Relaxed structures: Fd-3m ZrW2(111) on P-62m Pd2Si(11-21)

4 cells of ZrW2(111) on 2 of Pd2Si(11-21), with [1-21] along [11-2-6]; the film is strained by +4.1% and +2.1% in the plane and −2.1% along its normal. The learned potential PET-MAD placed the film on the substrate, for up to three pairs of terminations. DFT then relaxed up to 6 Å on each side of the interface, with the rest of the substrate held and the rest of the film rigid, and the same atoms of each slab alone.

The interface (60 Pd, 30 Si, 48 W and 24 Zr atoms), relaxed in r2SCAN+rVV10:
162
Lattice="-6.1629 7.252 0 -8.5335 -7.252 0 0 0 38.4" pbc="T T F"
Pd -5.24 -2.48 7.535
Pd -4.055 4.772 7.535
Si -14.101 -0.698 7.553
Si -6.752 -0.698 7.553
Pd -8.043 -5.579 7.973
Pd -10.814 -4.555 8.031
Pd -9.072 -0.201 7.972
Pd -1.724 -0.201 7.972
Pd -6.857 1.673 7.973
Pd -9.629 2.697 8.031
Si -5.94 -4.566 8.466
Pd -7.85 -2.751 8.536
Si -10.414 -2.113 8.47
Si -3.066 -2.113 8.47
Pd -11.896 0.049 8.536
Pd -4.548 0.049 8.536
Si -4.755 2.686 8.466
Pd -6.665 4.501 8.536
Si -9.723 -5.84 9.728
Si -8.537 1.412 9.728
Pd -14.322 -0.437 9.95
Pd -6.973 -0.437 9.95
Pd -5.171 -2.568 10.318
Pd -3.986 4.684 10.318
Pd -9.809 -3.454 10.397
Pd -10.883 1.872 10.395
Pd -3.535 1.872 10.395
Pd -8.624 3.798 10.397
Pd -7.476 -5.038 10.713
Pd -9.7 -0.686 10.711
Pd -2.351 -0.686 10.711
Pd -6.29 2.214 10.713
Si -7.718 -2.45 11.019
Si -12.214 -0.028 11.018
Si -4.866 -0.028 11.018
Si -6.533 4.803 11.019
Pd -8.6 1.472 12.204
Pd -1.251 1.472 12.204
Si -10.195 3.35 12.175
Si -2.847 3.35 12.175
Pd -6.366 -3.446 12.729
Pd -11.454 -1.525 12.729
Pd -4.106 -1.525 12.729
Pd -6.808 -0.635 12.676
Pd -5.181 3.806 12.729
Pd -5.623 6.616 12.676
Pd -9.13 -3.106 13.14
Pd -11.372 1.25 13.148
Pd -4.006 1.26 13.051
Pd -7.949 4.145 13.14
Si -7.682 -5.417 13.346
Si -9.331 -0.535 13.336
Si -1.978 -0.525 13.327
Si -6.519 1.881 13.304
Si -5.742 -1.959 14.519
Pd -10.279 3.418 14.595
Pd -2.967 3.439 14.563
Si -4.56 5.307 14.613
Pd -9.59 -5.854 15.021
Pd -5.805 0.382 15.052
Pd -8.471 1.327 15.083
Pd -8.075 -1.448 15.227
Pd -6.834 5.852 15.183
Pd -13.149 0.418 15.319
Pd -5.788 3.213 15.341
Pd -6.845 -4.022 15.39
Si -3.565 1.315 15.447
Pd -10.868 -1.197 15.467
Pd -3.466 -1.225 15.453
Si -9.302 -3.462 15.632
Si -10.95 1.351 15.635
Si -8.125 3.815 15.629
Pd -5.821 -1.802 16.955
Si -7.318 0.115 17.109
Pd -4.811 5.133 17.233
Pd -11.131 -3.925 17.281
Si -6.156 7.125 17.305
Pd -2.292 0.507 17.364
Pd -4.982 1.425 17.401
Pd -9.993 3.389 17.441
Pd -8.44 -4.884 17.483
Pd -9.74 0.455 17.525
Pd -7.427 2.419 17.514
Si -6.15 -4.126 17.715
Si -10.961 -1.635 17.793
Pd -7.715 5.101 17.774
Si -3.788 -1.348 17.924
Pd -12.673 0.23 18.722
Pd -7.772 -1.68 18.803
Si -3.333 1.929 19.069
W -5.845 2.857 19.709
W -9.228 -6.167 19.776
W -9.744 -3.502 19.76
W -12.27 -2.615 19.819
W -5.075 -2.639 19.797
W -5.464 0.131 19.754
W -8.039 1.054 19.76
W -10.668 1.988 19.766
W -6.211 5.697 19.817
W -7.167 -4.404 19.928
W -10.191 -0.76 19.992
W -2.704 -0.625 20.025
Zr -8.498 3.791 21.262
Zr -7.597 -1.659 21.505
Zr -12.793 0.155 21.508
Zr -3.327 1.954 21.651
W -4.43 -1.077 21.946
W -8.728 -4.681 22.016
W -9.618 0.796 21.978
W -5.368 4.369 21.956
Zr -5.516 -4.078 22.506
Zr -1.236 -0.462 22.535
Zr -6.479 1.353 22.469
Zr -10.751 -2.284 22.553
W -7.654 -5.898 24.142
W -8.13 -3.172 24.145
W -3.385 -2.281 24.103
W -13.349 -1.369 24.131
W -5.997 -1.367 24.125
W -8.605 -0.445 24.14
W -11.209 0.458 24.138
W -9.072 2.277 24.109
W -6.966 4.071 24.104
W -10.268 -4.996 24.163
W -3.884 0.427 24.158
W -4.367 3.172 24.152
Zr -5.528 -4.088 25.746
Zr -10.743 -2.275 25.746
Zr -1.261 -0.462 25.746
Zr -6.476 1.351 25.746
W -7.578 -1.672 26.274
W -12.793 0.141 26.274
W -3.311 1.954 26.274
W -8.526 3.767 26.274
Zr -8.686 -4.694 26.804
Zr -4.419 -1.068 26.804
Zr -9.634 0.745 26.804
Zr -5.367 4.371 26.804
W -11.287 -3.791 28.441
W -6.547 -2.879 28.436
W -9.151 -1.976 28.44
W -11.762 -1.066 28.436
W -14.366 -0.163 28.44
W -7.021 -0.165 28.441
W -2.28 0.747 28.436
W -12.235 1.648 28.441
W -4.885 1.65 28.44
W -7.495 2.56 28.436
W -10.099 3.463 28.44
W -7.968 5.274 28.441
Zr -8.68 -4.693 29.948
Zr -4.413 -1.067 29.948
Zr -9.628 0.746 29.948
Zr -5.361 4.372 29.948
W -5.498 -4.108 30.425
W -10.713 -2.295 30.425
W -1.231 -0.482 30.425
W -6.446 1.331 30.425
Zr -7.561 -1.681 30.901
Zr -12.776 0.132 30.901
Zr -3.295 1.945 30.901
Zr -8.509 3.758 30.901

The strained slab of Fd-3m ZrW2(111) alone (48 W and 24 Zr atoms), relaxed in r2SCAN+rVV10:
72
Lattice="-6.1629 7.252 0 -8.5335 -7.252 0 0 0 24" pbc="T T F"
W -7.081 -4.365 6.549
W -9.774 -3.442 6.536
W -12.295 -2.552 6.549
W -2.813 -0.738 6.55
W -5.508 0.185 6.536
W -8.028 1.074 6.549
W -10.723 1.998 6.536
W -6.456 5.624 6.537
W -9.303 -6.249 6.55
W -5.037 -2.624 6.552
W -10.251 -0.811 6.552
W -5.984 2.815 6.551
Zr -7.608 -1.669 7.941
Zr -12.823 0.144 7.941
Zr -3.341 1.957 7.941
Zr -8.556 3.77 7.941
W -8.715 -4.69 8.561
W -4.448 -1.064 8.56
W -9.663 0.749 8.56
W -5.396 4.375 8.561
Zr -5.553 -4.087 9.112
Zr -10.768 -2.274 9.112
Zr -1.286 -0.461 9.112
Zr -6.501 1.352 9.112
W -7.683 -5.904 10.71
W -10.298 -4.997 10.708
W -8.157 -3.176 10.709
W -3.416 -2.279 10.71
W -13.371 -1.363 10.709
W -6.031 -1.371 10.708
W -8.631 -0.466 10.711
W -11.247 0.442 10.708
W -3.89 0.45 10.709
W -9.105 2.263 10.709
W -4.364 3.16 10.71
W -6.98 4.068 10.708
Zr -5.551 -4.092 12.328
Zr -10.765 -2.279 12.328
Zr -1.284 -0.466 12.328
Zr -6.499 1.347 12.328
W -7.601 -1.675 12.856
W -12.816 0.138 12.856
W -3.334 1.951 12.856
W -8.549 3.764 12.856
Zr -8.709 -4.697 13.386
Zr -4.442 -1.071 13.386
Zr -9.657 0.742 13.386
Zr -5.39 4.367 13.386
W -11.31 -3.795 15.024
W -6.57 -2.883 15.019
W -9.174 -1.98 15.022
W -11.785 -1.07 15.019
W -14.389 -0.167 15.022
W -7.043 -0.169 15.024
W -2.303 0.743 15.019
W -12.258 1.644 15.024
W -4.907 1.646 15.022
W -7.518 2.556 15.019
W -10.122 3.459 15.022
W -7.991 5.27 15.024
Zr -8.703 -4.697 16.531
Zr -4.436 -1.071 16.531
Zr -9.651 0.742 16.531
Zr -5.384 4.368 16.531
W -5.521 -4.112 17.007
W -10.736 -2.299 17.007
W -1.254 -0.486 17.007
W -6.469 1.328 17.007
Zr -7.584 -1.685 17.483
Zr -12.799 0.128 17.483
Zr -3.318 1.941 17.483
Zr -8.532 3.754 17.483

The interface (60 Pd, 30 Si, 48 W and 24 Zr atoms), relaxed in r2SCAN+rVV10:
162
Lattice="-6.1629 7.252 0 -8.5335 -7.252 0 0 0 38.4" pbc="T T F"
Pd -5.24 -2.48 7.64
Pd -4.055 4.772 7.64
Si -14.101 -0.698 7.659
Si -6.752 -0.698 7.659
Pd -8.043 -5.579 8.079
Pd -10.814 -4.555 8.137
Pd -9.072 -0.201 8.077
Pd -1.724 -0.201 8.077
Pd -6.857 1.673 8.079
Pd -9.629 2.697 8.137
Si -5.94 -4.566 8.572
Pd -7.85 -2.751 8.642
Si -10.414 -2.113 8.576
Si -3.066 -2.113 8.576
Pd -11.896 0.049 8.642
Pd -4.548 0.049 8.642
Si -4.755 2.686 8.572
Pd -6.665 4.501 8.642
Si -9.723 -5.84 9.833
Si -8.537 1.412 9.833
Pd -14.322 -0.437 10.056
Pd -6.973 -0.437 10.056
Pd -5.171 -2.568 10.423
Pd -3.986 4.684 10.423
Pd -9.809 -3.454 10.503
Pd -10.883 1.872 10.501
Pd -3.535 1.872 10.501
Pd -8.624 3.798 10.503
Pd -7.476 -5.038 10.819
Pd -9.7 -0.686 10.816
Pd -2.351 -0.686 10.816
Pd -6.29 2.214 10.819
Si -7.718 -2.45 11.124
Si -12.214 -0.028 11.123
Si -4.866 -0.028 11.123
Si -6.533 4.803 11.124
Pd -8.6 1.472 12.309
Pd -1.251 1.472 12.309
Si -10.195 3.35 12.281
Si -2.847 3.35 12.281
Pd -6.366 -3.446 12.834
Pd -11.454 -1.525 12.834
Pd -4.106 -1.525 12.834
Pd -6.808 -0.635 12.782
Pd -5.181 3.806 12.834
Pd -5.623 6.616 12.782
Pd -9.166 -3.182 13.233
Pd -11.326 1.245 13.222
Pd -3.919 1.28 13.226
Pd -7.938 4.126 13.227
Si -7.692 -5.365 13.428
Si -9.325 -0.546 13.386
Si -1.998 -0.525 13.426
Si -6.49 1.862 13.387
Si -4.541 5.339 14.586
Si -5.655 -1.999 14.721
Pd -10.248 3.404 14.652
Pd -2.963 3.475 14.838
Pd -7.963 -1.498 15.095
Pd -5.766 0.36 15.097
Pd -8.46 1.316 15.162
Pd -9.672 -5.901 15.255
Pd -13.161 0.464 15.253
Pd -6.873 5.82 15.254
Pd -10.776 -1.066 15.502
Pd -5.774 3.218 15.489
Pd -6.741 -4.018 15.665
Si -9.272 -3.485 15.737
Pd -3.484 -1.265 15.669
Si -3.584 1.315 15.725
Si -10.989 1.395 15.79
Si -8.152 3.825 15.795
Pd -13.107 -1.867 16.979
Si -7.462 0.151 17.045
Si -8.575 -7.201 17.169
Pd -5.941 -1.642 17.341
Pd -10.306 3.441 17.384
Pd -5.212 1.207 17.534
Pd -8.838 -1.908 17.551
Pd -8.537 -4.819 17.694
Pd -2.406 0.378 17.694
Pd -9.73 0.619 17.711
Pd -7.592 2.45 17.715
Pd -12.463 0.826 18.04
Pd -2.697 3.147 17.972
Pd -7.334 5.176 18.037
Si -11.127 -1.659 18.199
Si -5.122 3.484 18.21
Si -6.39 -3.919 18.272
Si -3.63 -1.613 18.274
Zr -9.558 2.581 19.792
Zr -5.264 6.183 19.77
Zr -8.646 -2.931 19.866
Zr -4.275 0.772 19.859
W -1.241 1.436 20.032
W -5.37 -2.344 20.083
W -10.67 -0.319 20.193
W -6.517 3.209 20.195
Zr -7.525 0.182 20.644
Zr -3.233 3.778 20.739
Zr -6.557 -5.299 20.762
Zr -2.261 -1.654 20.765
W -0.158 0.165 22.249
W -9.164 -4.39 22.284
W -4.428 -3.458 22.29
W -7.015 -2.548 22.28
W -9.633 -1.648 22.293
W -12.246 -0.751 22.3
W -4.909 -0.76 22.28
W -10.112 1.076 22.306
W -2.746 1.063 22.281
W -5.375 1.969 22.291
W -7.986 2.882 22.307
W -5.837 4.695 22.301
Zr -6.559 -5.28 23.902
Zr -2.287 -1.649 23.903
Zr -7.501 0.157 23.883
Zr -3.229 3.776 23.896
W -8.604 -2.871 24.433
W -4.334 0.758 24.433
W -9.556 2.576 24.442
W -5.288 6.201 24.436
Zr -5.446 -2.262 24.951
Zr -10.661 -0.449 24.951
Zr -1.179 1.364 24.951
Zr -6.394 3.177 24.951
W -7.574 -4.077 26.583
W -10.185 -3.173 26.58
W -8.047 -1.357 26.582
W -3.308 -0.451 26.583
W -13.262 0.456 26.582
W -5.919 0.453 26.58
W -8.522 1.362 26.583
W -11.134 2.266 26.58
W -3.78 2.269 26.582
W -8.995 4.082 26.582
W -4.256 4.989 26.583
W -6.867 5.892 26.58
Zr -5.437 -2.27 28.209
Zr -10.652 -0.457 28.209
Zr -1.17 1.356 28.209
Zr -6.385 3.169 28.209
W -6.539 -5.292 28.725
W -2.272 -1.666 28.725
W -7.487 0.147 28.725
W -3.22 3.773 28.725
Zr -8.593 -2.878 29.352
Zr -4.327 0.748 29.352
Zr -9.541 2.561 29.352
Zr -5.275 6.187 29.352
W -8.156 -5.612 30.757
W -5.969 -3.746 30.757
W -3.89 -1.986 30.757
W -11.184 -1.933 30.757
W -6.435 -1.099 30.771
W -9.104 -0.173 30.757
W -1.702 -0.12 30.757
W -11.65 0.714 30.771
W -6.917 1.693 30.757
W -2.168 2.527 30.771
W -4.838 3.453 30.757
W -7.383 4.34 30.771

The strained slab of Fd-3m ZrW2(111) alone (48 W and 24 Zr atoms), relaxed in r2SCAN+rVV10:
72
Lattice="-6.1629 7.252 0 -8.5335 -7.252 0 0 0 24" pbc="T T F"
Zr -8.56 -2.927 6.53
Zr -4.293 0.699 6.53
Zr -9.508 2.512 6.53
Zr -5.242 6.139 6.53
W -5.405 -2.317 7.03
W -10.62 -0.505 7.03
W -1.138 1.309 7.03
W -6.353 3.122 7.03
Zr -6.508 -5.342 7.5
Zr -2.242 -1.716 7.5
Zr -7.456 0.097 7.5
Zr -3.19 3.723 7.5
W -9.111 -4.433 9.012
W -4.369 -3.536 9.012
W -6.986 -2.628 9.012
W -9.584 -1.723 9.011
W -12.201 -0.815 9.012
W -4.844 -0.807 9.012
W -0.103 0.09 9.012
W -10.059 1.006 9.012
W -2.719 0.998 9.012
W -5.317 1.903 9.011
W -7.934 2.811 9.012
W -5.792 4.632 9.012
Zr -6.504 -5.348 10.624
Zr -2.238 -1.722 10.624
Zr -7.452 0.091 10.624
Zr -3.186 3.717 10.624
W -8.556 -2.933 11.145
W -4.289 0.692 11.145
W -9.504 2.505 11.145
W -5.237 6.131 11.145
Zr -5.398 -2.328 11.664
Zr -10.613 -0.515 11.664
Zr -1.131 1.298 11.664
Zr -6.346 3.111 11.664
W -7.526 -4.143 13.296
W -10.137 -3.239 13.293
W -7.998 -1.423 13.294
W -3.259 -0.517 13.296
W -13.213 0.39 13.294
W -5.87 0.387 13.293
W -8.474 1.296 13.296
W -11.085 2.2 13.293
W -3.732 2.203 13.294
W -8.947 4.016 13.294
W -4.207 4.922 13.296
W -6.819 5.826 13.293
Zr -5.389 -2.337 14.922
Zr -10.604 -0.524 14.922
Zr -1.122 1.289 14.922
Zr -6.337 3.102 14.922
W -6.491 -5.359 15.438
W -2.224 -1.733 15.438
W -7.439 0.08 15.438
W -3.172 3.706 15.438
Zr -8.545 -2.945 16.064
Zr -4.278 0.681 16.064
Zr -9.493 2.494 16.064
Zr -5.226 6.12 16.064
W -8.108 -5.678 17.47
W -5.92 -3.813 17.47
W -3.841 -2.052 17.47
W -11.135 -2 17.47
W -6.387 -1.166 17.483
W -9.056 -0.239 17.47
W -1.654 -0.187 17.47
W -11.602 0.647 17.483
W -6.869 1.626 17.47
W -2.12 2.46 17.483
W -4.79 3.387 17.47
W -7.335 4.273 17.483

The interface (60 Pd, 30 Si, 48 W and 24 Zr atoms), relaxed in r2SCAN+rVV10:
162
Lattice="-6.1629 7.252 0 -8.5335 -7.252 0 0 0 38.4" pbc="T T F"
Pd -5.24 -2.48 7.287
Si -14.101 -0.698 7.306
Si -6.752 -0.698 7.306
Pd -4.055 4.772 7.287
Pd -8.043 -5.579 7.725
Pd -9.072 -0.201 7.724
Pd -1.724 -0.201 7.724
Pd -6.857 1.673 7.725
Pd -10.814 -4.555 7.784
Pd -9.629 2.697 7.784
Si -5.94 -4.566 8.219
Si -10.414 -2.113 8.222
Si -3.066 -2.113 8.222
Si -4.755 2.686 8.219
Pd -7.85 -2.751 8.289
Pd -11.896 0.049 8.289
Pd -4.548 0.049 8.289
Pd -6.665 4.501 8.289
Si -9.723 -5.84 9.48
Si -8.537 1.412 9.48
Pd -14.322 -0.437 9.703
Pd -6.973 -0.437 9.703
Pd -9.809 -3.454 10.15
Pd -5.171 -2.568 10.07
Pd -10.883 1.872 10.147
Pd -3.535 1.872 10.147
Pd -8.624 3.798 10.15
Pd -3.986 4.684 10.07
Pd -7.476 -5.038 10.465
Pd -9.7 -0.686 10.463
Pd -2.351 -0.686 10.463
Pd -6.29 2.214 10.465
Si -7.718 -2.45 10.771
Si -12.214 -0.028 10.77
Si -4.866 -0.028 10.77
Si -6.533 4.803 10.771
Si -10.195 3.35 11.927
Si -2.847 3.35 11.927
Pd -8.6 1.472 11.956
Pd -1.251 1.472 11.956
Pd -6.808 -0.635 12.428
Pd -5.623 6.616 12.428
Pd -6.366 -3.446 12.481
Pd -11.454 -1.525 12.481
Pd -4.106 -1.525 12.481
Pd -5.181 3.806 12.481
Pd -7.945 4.144 12.846
Pd -9.111 -3.105 12.95
Pd -11.347 1.243 12.949
Pd -4.009 1.256 12.851
Si -7.689 -5.398 13.14
Si -9.309 -0.544 13.138
Si -1.976 -0.53 13.054
Si -6.511 1.868 13.055
Si -13.044 -1.914 14.313
Si -5.725 -1.927 14.322
Pd -10.295 3.522 14.296
Pd -2.983 3.473 14.288
Pd -5.848 0.418 14.889
Pd -8.578 1.333 14.903
Pd -1.201 1.339 14.912
Pd -6.817 5.79 14.868
Pd -6.848 -4.042 15.085
Pd -7.999 -1.429 15.113
Pd -10.793 -1.144 15.077
Pd -3.437 -0.998 15.104
Pd -13.204 0.416 15.09
Pd -5.76 3.217 15.112
Si -3.657 1.344 15.336
Si -8.061 3.755 15.322
Si -9.391 -3.313 15.477
Si -11.124 1.484 15.484
Pd -5.543 -2.11 16.815
Si -0.367 -0.015 16.77
Si -7.334 0.401 16.785
Pd -4.419 5.162 16.805
Pd -2.628 2.922 16.872
Pd -9.803 3.033 16.87
Pd -8.361 -4.734 17.18
Pd -9.929 0.198 17.213
Pd -5.079 1.583 17.294
Pd -8.096 5.243 17.251
Pd -8.077 -1.383 18.176
Pd -13.196 0.498 18.176
Pd -2.154 0.567 18.26
Pd -7.556 2.274 18.271
Si -6.631 -3.319 18.554
Si -3.73 -2.606 18.618
Si -11.571 -1.283 18.569
Si -4.196 3.303 18.609
Zr -9.748 -3.713 19.136
Zr -5.428 -0.351 19.052
Zr -10.647 1.775 19.147
Zr -6.164 5.306 19.069
W -7.087 -4.766 20.545
W -10.04 -1.032 20.541
W -2.764 -1.046 20.53
W -0.656 0.733 20.549
W -7.966 0.754 20.541
W -5.871 2.554 20.529
W -3.25 1.647 20.585
W -8.451 3.465 20.605
W -5.007 -2.926 20.726
W -12.193 -2.791 20.73
W -7.503 -2.028 20.689
W -12.68 -0.179 20.695
Zr -9.642 -3.803 22.213
Zr -5.373 -0.16 22.184
Zr -10.579 1.644 22.215
Zr -6.332 5.269 22.192
W -3.311 -2.574 22.742
W -4.282 2.842 22.742
W -7.619 -6.215 22.757
W -8.527 -0.743 22.754
Zr -2.224 0.431 23.246
Zr -7.422 2.254 23.248
Zr -6.484 -3.19 23.308
Zr -11.694 -1.375 23.309
W -8.62 -4.994 24.887
W -9.098 -2.277 24.887
W -4.354 -1.368 24.887
W -6.962 -0.461 24.885
W -9.568 0.445 24.887
W -4.831 1.349 24.887
W -12.177 1.352 24.885
W -10.046 3.162 24.887
W -2.695 3.164 24.885
W -5.302 4.071 24.887
W -7.91 4.978 24.885
W -5.779 6.788 24.887
Zr -6.492 -3.178 26.516
Zr -11.707 -1.365 26.516
Zr -2.225 0.448 26.516
Zr -7.44 2.261 26.516
W -9.654 -3.776 27.036
W -5.387 -0.15 27.036
W -10.602 1.663 27.036
W -6.335 5.289 27.036
Zr -7.599 -6.196 27.584
Zr -3.333 -2.57 27.584
Zr -8.547 -0.757 27.584
Zr -4.281 2.869 27.584
W -10.205 -5.278 29.212
W -5.458 -4.386 29.217
W -8.083 -3.474 29.208
W -10.673 -2.572 29.217
W -5.938 -1.652 29.212
W -1.192 -0.759 29.217
W -11.153 0.161 29.212
W -3.816 0.152 29.208
W -6.406 1.054 29.217
W -9.031 1.965 29.208
W -6.886 3.787 29.212
W -4.764 5.591 29.208
Zr -7.597 -6.194 30.633
Zr -3.33 -2.568 30.633
Zr -8.545 -0.755 30.633
Zr -4.279 2.871 30.633
W -6.516 -3.149 31.125
W -11.731 -1.336 31.125
W -2.25 0.477 31.125
W -7.464 2.29 31.125

The strained slab of Fd-3m ZrW2(111) alone (48 W and 24 Zr atoms), relaxed in r2SCAN+rVV10:
72
Lattice="-6.1629 7.252 0 -8.5335 -7.252 0 0 0 25.6" pbc="T T F"
Zr -9.627 -3.813 6.838
Zr -5.361 -0.187 6.838
Zr -10.575 1.626 6.838
Zr -6.309 5.252 6.838
W -7.021 -4.668 8.219
W -12.236 -2.854 8.219
W -4.938 -2.897 8.219
W -7.478 -2.019 8.197
W -10.152 -1.084 8.219
W -2.755 -1.042 8.219
W -12.693 -0.206 8.197
W -0.671 0.729 8.219
W -7.97 0.772 8.219
W -3.211 1.607 8.197
W -5.886 2.542 8.219
W -8.426 3.42 8.197
Zr -9.641 -3.797 9.827
Zr -5.374 -0.171 9.827
Zr -10.589 1.642 9.827
Zr -6.322 5.268 9.827
W -7.585 -6.217 10.313
W -3.318 -2.591 10.313
W -8.533 -0.778 10.313
W -4.266 2.848 10.313
Zr -6.484 -3.188 10.874
Zr -11.699 -1.375 10.874
Zr -2.217 0.438 10.874
Zr -7.432 2.251 10.874
W -8.618 -4.997 12.48
W -9.096 -2.28 12.481
W -4.351 -1.371 12.48
W -6.96 -0.465 12.479
W -9.566 0.442 12.48
W -12.175 1.348 12.479
W -4.829 1.346 12.481
W -10.044 3.159 12.481
W -2.693 3.161 12.479
W -5.3 4.068 12.48
W -7.908 4.974 12.479
W -5.777 6.785 12.481
Zr -6.49 -3.181 14.109
Zr -11.705 -1.369 14.109
Zr -2.223 0.444 14.109
Zr -7.438 2.257 14.109
W -9.652 -3.78 14.629
W -5.385 -0.153 14.629
W -10.6 1.659 14.629
W -6.333 5.285 14.629
Zr -7.597 -6.199 15.177
Zr -3.33 -2.573 15.177
Zr -8.545 -0.76 15.177
Zr -4.279 2.866 15.177
W -10.203 -5.281 16.805
W -5.456 -4.389 16.81
W -8.081 -3.477 16.802
W -10.671 -2.576 16.81
W -5.936 -1.655 16.805
W -1.189 -0.763 16.81
W -3.814 0.149 16.802
W -11.151 0.158 16.805
W -6.404 1.05 16.81
W -9.029 1.962 16.802
W -6.884 3.784 16.805
W -4.762 5.588 16.802
Zr -7.595 -6.198 18.227
Zr -3.328 -2.572 18.227
Zr -8.543 -0.759 18.227
Zr -4.276 2.867 18.227
W -6.514 -3.153 18.718
W -11.729 -1.34 18.718
W -2.247 0.473 18.718
W -7.462 2.286 18.718
